Relaxed crystal structures

Ti2PdCu (Pmmn), relaxed in PBE:
{"group": "Pmmn", "origin": 2, "cell": {"a": 4.568, "b": 5.417, "c": 4.862}, "sites": [["Ti", "4e", 0.25, -0.0018, 0.3044], ["Pd", "2a", 0.25, 0.25, 0.826], ["Cu", "2b", 0.25, 0.75, 0.8192]]}

TiCu (Pmma), relaxed in PBE:
{"group": "Pmma", "cell": {"a": 4.35, "b": 2.873, "c": 4.643}, "sites": [["Ti", "2e", 0.25, 0, 0.2037], ["Cu", "2f", 0.25, 0.5, 0.6778]]}

Ti3Cu (Pm-3m), relaxed in PBE:
{"group": "Pm-3m", "cell": {"a": 3.977}, "sites": [["Ti", "3c", 0, 0.5, 0.5], ["Cu", "1a", 0, 0, 0]]}

Ti3Cu (P4/mmm), relaxed in PBE:
{"group": "P4/mmm", "cell": {"a": 2.896, "c": 7.577}, "sites": [["Cu", "1a", 0, 0, 0], ["Ti", "2h", 0.5, 0.5, 0.2354], ["Ti", "1b", 0, 0, 0.5]]}

Ti2NiCu (Pmma), relaxed in PBE:
{"group": "Pmma", "cell": {"a": 4.335, "b": 5.519, "c": 4.662}, "sites": [["Ti", "4k", 0.25, 0.241, 0.2903], ["Ni", "2e", 0.25, 0, 0.8228], ["Cu", "2f", 0.25, 0.5, 0.8175]]}

Ti2NiCu (P21/m), relaxed in PBE:
{"group": "P2_1/m", "cell": {"a": 5.563, "b": 4.309, "c": 4.667, "beta": 92.62}, "sites": [["Ti", "2e", 0.2234, 0.25, 0.204], ["Ti", "2e", 0.7419, 0.25, 0.2149], ["Ni", "2e", 0.0059, 0.25, 0.6757], ["Cu", "2e", 0.5026, 0.25, 0.6809]]}

Ti2Cu (I4/mcm), relaxed in PBE:
{"group": "I4/mcm", "cell": {"a": 6.289, "c": 4.742}, "sites": [["Cu", "4a", 0, 0, 0.25], ["Ti", "8h", 0.1523, 0.6523, 0]]}

ScTiCu2 (P4/mmm), relaxed in PBE:
{"group": "P4/mmm", "cell": {"a": 3.161, "c": 6.38}, "sites": [["Ti", "1a", 0, 0, 0], ["Sc", "1b", 0, 0, 0.5], ["Cu", "2h", 0.5, 0.5, 0.2233]]}

Ti2NbCu (P4/mmm), relaxed in PBE:
{"group": "P4/mmm", "cell": {"a": 3.223, "c": 6.183}, "sites": [["Cu", "1a", 0, 0, 0], ["Ti", "2h", 0.5, 0.5, 0.2462], ["Nb", "1b", 0, 0, 0.5]]}

Ti2MoCu (P4/mmm), relaxed in PBE:
{"group": "P4/mmm", "cell": {"a": 3.195, "c": 6.003}, "sites": [["Cu", "1a", 0, 0, 0], ["Ti", "2h", 0.5, 0.5, 0.2567], ["Mo", "1b", 0, 0, 0.5]]}

Ti5MoCu2 (I4/mmm), relaxed in PBE:
{"group": "I4/mmm", "cell": {"a": 4.497, "c": 12.283}, "sites": [["Mo", "2a", 0, 0, 0], ["Ti", "2b", 0, 0, 0.5], ["Cu", "4e", 0, 0, 0.2522], ["Ti", "8g", 0, 0.5, 0.1252]]}

Ti3Cu (Pm-3n), relaxed in PBE:
{"group": "Pm-3n", "cell": {"a": 4.997}, "sites": [["Cu", "2a", 0, 0, 0], ["Ti", "6c", 0.25, 0, 0.5]]}
